Relaxed structures: Fm-3m Cu(111) on P63/mmc C(0001)

1 cell of Cu(111) on 1 of C(0001), with [01-1] along [11-20]; the film is strained by −2.7% and −2.7% in the plane and +1.7% along its normal. The learned potential PET-MAD placed the film on the substrate, for up to three pairs of terminations. DFT then relaxed up to 6 Å on each side of the interface, with the rest of the substrate held and the rest of the film rigid, and the same atoms of each slab alone.

The interface (C8Cu6), relaxed in r2SCAN+rVV10:
14
Lattice="2.456 0 0 -1.228 2.1269 0 0 0 38.4" pbc="T T F"
C -0.019 1.413 7.279
C 1.209 2.122 7.279
C 1.222 0.707 10.782
C 1.222 2.125 10.782
C 0.15 1.38 14.211
C -1.076 2.087 14.211
C 1.428 0.675 17.577
C -1.03 2.094 17.578
Cu 0.047 0.124 20.853
Cu 1.273 0.836 22.92
Cu 0.082 1.525 25.002
Cu 0.108 0.093 27.082
Cu 1.34 0.795 29.143
Cu 0.112 1.505 31.21

The slab of P63/mmc C(0001) alone (C8), relaxed in r2SCAN+rVV10:
8
Lattice="2.456 0 0 -1.228 2.1269 0 0 0 24" pbc="T T F"
C -0.019 1.413 6.754
C 1.209 2.122 6.754
C 1.222 0.707 10.257
C 1.222 2.125 10.257
C 0.008 0.013 13.725
C 0.005 1.432 13.725
C 0.021 0.008 17.2
C 1.252 0.716 17.2

The strained slab of Fm-3m Cu(111) alone (Cu6), relaxed in r2SCAN+rVV10:
6
Lattice="2.456 0 0 -1.228 2.1269 0 0 0 24" pbc="T T F"
Cu 0.035 0.137 6.801
Cu 1.261 0.848 8.873
Cu 0.051 1.547 10.954
Cu 0.061 0.125 13.031
Cu 1.294 0.826 15.093
Cu 0.066 1.536 17.16
